Relaxed crystal structures

CaGdRuH6 (F-43m), relaxed in r2SCAN:
{"group": "F-43m", "cell": {"a": 7.17}, "sites": [["Ca", "4a", 0, 0, 0], ["Gd", "4b", 0.5, 0.5, 0.5], ["Ru", "4c", 0.25, 0.25, 0.25], ["H", "24g", 0.0091, 0.25, 0.25]]}

CaGdRu2O6 (Pmn21), relaxed in r2SCAN:
{"group": "Pmn2_1", "cell": {"a": 7.638, "b": 5.703, "c": 5.288}, "sites": [["Ca", "2a", 0, 0.8201, 0.987], ["Gd", "2a", 0, 0.323, 0.5354], ["Ru", "4b", 0.2498, 0.7523, 0.5084], ["O", "2a", 0, 0.2167, 0.1213], ["O", "2a", 0, 0.7161, 0.4045], ["O", "4b", 0.1968, 0.0546, 0.6949], ["O", "4b", 0.3017, 0.4487, 0.3187]]}

CaGdAlO4 (I4mm), relaxed in r2SCAN:
{"group": "I4mm", "cell": {"a": 3.654, "c": 11.916}, "sites": [["Al", "2a", 0, 0, 0], ["Ca", "2a", 0, 0, 0.3637], ["Gd", "2a", 0, 0, 0.6485], ["O", "2a", 0, 0, 0.1741], ["O", "2a", 0, 0, 0.8384], ["O", "4b", 0, 0.5, 0.0107]]}

CaGdTi2O6 (Pmn21), relaxed in r2SCAN:
{"group": "Pmn2_1", "cell": {"a": 7.672, "b": 5.534, "c": 5.372}, "sites": [["Ca", "2a", 0, 0.801, 0.99], ["Gd", "2a", 0, 0.3081, 0.5138], ["Ti", "4b", 0.2495, 0.7529, 0.5014], ["O", "2a", 0, 0.2249, 0.094], ["O", "2a", 0, 0.7255, 0.4173], ["O", "4b", 0.2017, 0.0485, 0.6997], ["O", "4b", 0.2948, 0.4582, 0.2955]]}

CaGdB8 (Cmmm), relaxed in r2SCAN:
{"group": "Cmmm", "cell": {"a": 10.088, "b": 10.113, "c": 4.056}, "sites": [["Gd", "4g", 0.3163, 0, 0], ["Ca", "4i", 0, 0.1818, 0], ["B", "8m", 0.25, 0.25, 0.2044], ["B", "4h", 0.0871, 0, 0.5], ["B", "4j", 0, 0.4138, 0.5], ["B", "8q", 0.1808, 0.1434, 0.5], ["B", "8q", 0.1438, 0.3186, 0.5]]}

CaGdZr3N5 (R3m), relaxed in r2SCAN:
{"group": "R3m", "cell": {"a": 3.305, "c": 41.446}, "sites": [["Ca", "3a", 0, 0, 0], ["Gd", "3a", 0, 0, 0.8018], ["Zr", "3a", 0, 0, 0.4002], ["Zr", "3a", 0, 0, 0.202], ["Zr", "3a", 0, 0, 0.5998], ["N", "3a", 0, 0, 0.7049], ["N", "3a", 0, 0, 0.0978], ["N", "3a", 0, 0, 0.5055], ["N", "3a", 0, 0, 0.901], ["N", "3a", 0, 0, 0.2947]]}

CaGdTi3N5 (R3m), relaxed in r2SCAN:
{"group": "R3m", "cell": {"a": 3.122, "c": 39.954}, "sites": [["Ca", "3a", 0, 0, 0], ["Gd", "3a", 0, 0, 0.8033], ["Ti", "3a", 0, 0, 0.4009], ["Ti", "3a", 0, 0, 0.2046], ["Ti", "3a", 0, 0, 0.5991], ["N", "3a", 0, 0, 0.7067], ["N", "3a", 0, 0, 0.097], ["N", "3a", 0, 0, 0.5099], ["N", "3a", 0, 0, 0.9018], ["N", "3a", 0, 0, 0.2928]]}

Ca3Gd2Nb5N10 (R-3m), relaxed in r2SCAN:
{"group": "R-3m", "cell": {"a": 3.207, "c": 82.713}, "sites": [["Ca", "3a", 0, 0, 0], ["Ca", "6c", 0, 0, 0.7999], ["Gd", "6c", 0, 0, 0.4], ["Nb", "6c", 0, 0, 0.7], ["Nb", "6c", 0, 0, 0.1], ["Nb", "3b", 0, 0, 0.5], ["N", "6c", 0, 0, 0.3524], ["N", "6c", 0, 0, 0.0477], ["N", "6c", 0, 0, 0.7523], ["N", "6c", 0, 0, 0.4476], ["N", "6c", 0, 0, 0.1524]]}
